Relaxed surfaces of AgP3Si2 (Cmc21)

Miller indices refer to the conventional cell with roughly a = 11.3 Å, b = 6.6 Å, c = 6.2 Å. A slab's termination, or an adsorbate's site, needn't be the most stable one. Unless it was free, the lattice is the bulk crystal's, which may come from another functional.

A (100) slab (4 Ag, 12 P and 8 Si atoms), relaxed in r2SCAN with the first 8 atoms held:
24
Lattice="6.2685 0 0 0 6.5978 0 0 0 23.8565" pbc="T T F"
Si 2.218 2.159 10.953
P 6.145 2.273 10.972
P 3.011 4.324 10.972
Si 5.352 4.439 10.953
Ag 3.08 1.014 12.885
P 5.518 1.346 12.885
P 2.384 5.252 12.885
Ag 6.214 5.584 12.885
P 2.28 1.657 7.131
P 5.415 4.941 7.131
Ag 0.096 2.73 7.497
Ag 3.231 3.868 7.497
P 2.941 1.034 9.076
Si 5.336 1.152 9.069
Si 2.202 5.446 9.069
P 6.076 5.564 9.076
Si 2.185 2.209 14.744
Si 5.32 4.389 14.744
P 6.146 2.286 14.799
P 3.012 4.312 14.799
P 3.069 0.96 16.362
P 6.204 5.638 16.362
Si 5.366 1.137 16.695
Si 2.231 5.461 16.695

A (310) slab (8 Ag, 24 P and 16 Si atoms), relaxed in r2SCAN with the first 18 atoms held:
48
Lattice="6.2685 0 0 0 11.4133 0 0 0 27.6102" pbc="T T F"
P 6.145 0.006 11.614
Si 2.218 3.683 11.622
P 6.145 3.792 11.582
Ag 6.214 7.616 11.592
Si 2.218 11.329 11.687
P 2.384 7.328 11.757
P 5.518 3.941 13.703
Si 5.352 7.586 13.838
P 3.011 11.263 13.846
Si 5.352 11.353 13.773
Ag 3.08 3.653 13.868
P 3.011 7.477 13.878
Ag 6.214 1.895 14.878
P 6.145 5.698 14.9
Si 2.218 9.375 14.909
P 6.145 9.484 14.868
P 2.384 1.607 15.044
Si 2.218 5.608 14.973
P 3.229 0.322 7.419
Ag 3.845 4.16 7.911
Si 5.376 0.762 8.014
Ag 0.113 2.953 8.112
P 6.176 5.391 8.306
P 3.154 8.057 8.264
P 6.161 10.098 8.334
P 2.447 2.081 8.437
Si 2.128 9.988 8.364
Si 2.151 5.996 8.488
Si 5.435 5.663 10.407
P 5.588 9.688 10.4
Si 5.314 1.815 10.458
P 2.977 1.853 10.578
P 3.053 5.553 10.582
Ag 3.096 9.354 10.553
P 2.977 5.549 17.036
Si 5.384 1.689 17.092
Si 5.289 5.414 17.065
P 5.628 9.512 17.07
P 3.092 1.641 17.168
Ag 3.161 9.129 17.153
Si 2.14 11.12 17.968
Si 2.415 3.638 18.211
P 6.208 11.311 18.18
P 5.854 3.576 18.283
Ag 0.091 7.337 18.263
P 2.587 7.09 18.485
Si 4.463 6.372 19.584
P 4.179 4.04 19.705

A (010) slab (8 Ag, 24 P and 16 Si atoms), relaxed in r2SCAN with the first 12 atoms held:
48
Lattice="6.2685 0 0 0 11.3699 0 0 0 26.9888" pbc="T T F"
P 6.145 1.913 12.871
Ag 6.214 5.685 12.859
P 6.145 9.456 12.871
Si 2.218 1.932 12.985
Si 2.218 9.438 12.985
P 2.384 5.685 13.191
P 5.518 0 13.798
Si 5.352 3.753 14.004
Si 5.352 7.617 14.004
Ag 3.08 0 14.13
P 3.011 3.772 14.118
P 3.011 7.598 14.118
P 5.398 0 6.916
Ag 1.58 0 7.332
P 2.618 2.424 7.461
P 2.618 8.946 7.461
Si 4.361 1.396 8.284
Si 4.361 9.974 8.284
Si 2.153 3.541 9.396
P 6.102 3.85 9.418
P 6.102 7.519 9.418
Si 2.153 7.829 9.396
Ag 0.183 0 9.732
P 2.736 0 9.81
Ag 3.049 5.685 10.38
P 5.551 5.685 10.513
Si 5.359 2.11 10.63
Si 5.359 9.26 10.63
P 3.051 2.005 10.89
P 3.051 9.364 10.89
P 6.185 3.679 16.099
P 6.185 7.69 16.099
Si 2.224 3.575 16.359
Si 2.224 7.795 16.359
P 2.417 0 16.476
Ag 6.183 0 16.609
P 5.87 5.685 17.179
Ag 3.318 5.685 17.257
P 2.967 1.835 17.571
Si 5.288 2.144 17.593
Si 5.288 9.226 17.593
P 2.967 9.535 17.571
Si 1.226 4.289 18.705
Si 1.226 7.081 18.705
P 5.752 3.261 19.528
P 5.752 8.108 19.528
Ag 4.714 5.685 19.657
P 2.263 5.685 20.073

A (311) slab (16 Ag, 48 P and 32 Si atoms), relaxed in r2SCAN with the first 36 atoms held:
96
Lattice="11.4133 0 0 -0.0289 14.1555 0 0 0 26.0999" pbc="T T F"
P 9.513 5.68 11.449
P 3.792 12.757 11.449
Ag 1.924 5.623 11.49
P 5.727 5.695 11.477
Ag 7.616 12.701 11.49
P 0.006 12.772 11.477
P 7.506 2.444 12.027
P 11.292 2.429 11.999
P 1.785 9.522 12.027
P 5.571 9.507 11.999
Ag 3.682 2.379 12.051
Ag 9.374 9.456 12.051
Si 9.404 3.625 12.572
Si 5.637 3.655 12.629
Si 3.683 10.703 12.572
Si 11.329 10.733 12.629
P 1.636 3.541 12.769
P 7.328 10.618 12.769
P 3.97 0.142 13.036
Si 11.382 0.322 13.021
P 9.662 7.22 13.036
Si 5.661 7.399 13.021
Si 7.614 0.352 13.079
Si 1.893 7.429 13.079
Ag 1.924 0.072 14.4
P 5.727 0.143 14.388
P 9.513 0.128 14.359
Ag 7.616 7.149 14.4
P 0.006 7.22 14.388
P 3.792 7.206 14.359
P 1.785 3.97 14.938
P 5.571 3.955 14.91
P 7.477 11.048 14.938
P 11.263 11.033 14.91
Ag 9.374 3.905 14.961
Ag 3.653 10.982 14.961
P 9.196 10.657 7.314
Si 10.622 12.387 8.005
P 8.871 5.072 8.202
P 4.364 4.223 8.559
P 10.873 4.25 8.642
P 5.963 11.348 8.566
Si 8.148 12.184 8.645
Ag 6.796 3.987 8.691
Ag 1.479 11.343 8.814
Ag 9.394 0.353 9.089
P 5.667 0.794 9.107
P 11.298 7.89 9.076
P 7.622 8.126 9.123
Si 9.54 9.285 9.115
Ag 3.774 8.027 9.491
Si 4.076 2.285 9.591
Si 11.226 2.163 9.705
Si 5.802 9.354 9.66
P 7.441 1.847 9.809
P 1.565 9.087 9.757
P 2.062 1.381 9.861
Si 7.766 6.044 9.988
P 9.919 11.498 10.049
P 3.976 5.664 10.137
Si 11.389 5.849 10.146
Si 5.628 12.942 10.15
Si 1.924 13.279 10.197
Si 11.335 5.183 15.393
Si 3.679 5.158 15.525
Si 9.373 12.236 15.499
Si 5.602 12.288 15.53
P 7.311 5.053 15.617
P 1.461 12.218 15.864
Si 1.823 1.868 15.979
Si 5.699 1.855 15.972
P 3.806 8.731 15.965
Si 7.534 9.016 15.983
P 9.791 1.624 16.068
Si 11.136 8.95 16.088
Si 8.9 6.734 16.905
Ag 7.656 1.096 17.22
P 3.769 1.662 17.157
P 5.612 8.903 17.216
P 0.129 1.404 17.39
P 10.78 5.463 17.53
Ag 1.657 8.76 17.521
P 9.281 8.945 17.454
Ag 3.079 6.099 17.733
Si 2.499 11.037 17.71
Si 0.412 13.279 17.656
P 7.184 5.483 17.821
P 5.63 12.539 17.821
Ag 9.493 12.589 17.892
Si 5.36 6.805 18.146
P 0.8 6.719 18.416
Si 3.872 13.999 18.457
Si 4.684 10.578 18.665
P 7.392 13.317 18.711
P 2.087 12.777 19.119
P 4.217 1.819 19.279

A (311) slab (16 Ag, 48 P and 32 Si atoms), relaxed in r2SCAN with the first 36 atoms held:
96
Lattice="11.4133 0 0 -0.0289 14.1555 0 0 0 26.0999" pbc="T T F"
P 9.513 5.68 11.449
P 3.792 12.757 11.449
Ag 1.924 5.623 11.49
P 5.727 5.695 11.477
Ag 7.616 12.701 11.49
P 0.006 12.772 11.477
P 7.506 2.444 12.027
P 11.292 2.429 11.999
P 1.785 9.522 12.027
P 5.571 9.507 11.999
Ag 3.682 2.379 12.051
Ag 9.374 9.456 12.051
Si 9.404 3.625 12.572
Si 5.637 3.655 12.629
Si 3.683 10.703 12.572
Si 11.329 10.733 12.629
P 1.636 3.541 12.769
P 7.328 10.618 12.769
P 3.97 0.142 13.036
Si 11.382 0.322 13.021
P 9.662 7.22 13.036
Si 5.661 7.399 13.021
Si 7.614 0.352 13.079
Si 1.893 7.429 13.079
Ag 1.924 0.072 14.4
P 5.727 0.143 14.388
P 9.513 0.128 14.359
Ag 7.616 7.149 14.4
P 0.006 7.22 14.388
P 3.792 7.206 14.359
P 1.785 3.97 14.938
P 5.571 3.955 14.91
P 7.477 11.048 14.938
P 11.263 11.033 14.91
Ag 9.374 3.905 14.961
Ag 3.653 10.982 14.961
P 9.209 10.654 7.304
Si 10.633 12.384 8.003
P 8.878 5.067 8.206
P 4.37 4.222 8.563
P 10.878 4.244 8.642
P 5.978 11.357 8.578
Si 8.165 12.184 8.633
Ag 6.802 3.983 8.692
Ag 1.488 11.339 8.819
Ag 9.394 0.35 9.09
P 5.662 0.795 9.098
P 11.302 7.888 9.071
P 7.626 8.129 9.13
Si 9.545 9.284 9.11
Ag 3.779 8.031 9.49
Si 4.073 2.285 9.597
Si 11.222 2.157 9.705
Si 5.805 9.355 9.666
P 2.054 1.374 9.825
P 7.439 1.843 9.807
P 1.568 9.081 9.757
Si 7.765 6.045 9.993
P 9.923 11.491 10.046
P 3.976 5.667 10.135
Si 11.387 5.849 10.145
Si 5.626 12.952 10.154
Si 1.92 13.28 10.198
Si 11.332 5.182 15.392
Si 3.681 5.157 15.527
Si 9.371 12.235 15.498
Si 5.603 12.291 15.541
P 7.314 5.053 15.615
P 1.447 12.222 15.868
Si 5.709 1.849 15.981
Si 1.813 1.87 15.977
P 3.811 8.736 15.96
Si 7.54 9.016 15.98
P 9.778 1.627 16.066
Si 11.137 8.953 16.086
Si 8.911 6.736 16.911
P 3.766 1.66 17.145
Ag 7.665 1.061 17.243
P 5.616 8.903 17.213
P 0.118 1.412 17.383
P 10.794 5.472 17.533
Ag 1.669 8.751 17.505
P 9.284 8.949 17.454
Ag 3.09 6.096 17.736
Si 2.507 11.039 17.687
Si 0.386 13.292 17.659
P 7.195 5.481 17.821
P 5.642 12.557 17.834
Ag 9.446 12.644 17.891
Si 5.372 6.803 18.145
P 0.817 6.716 18.433
Si 3.869 14 18.453
Si 4.689 10.58 18.66
P 7.357 13.331 18.816
P 2.084 12.774 19.098
P 4.187 1.828 19.27
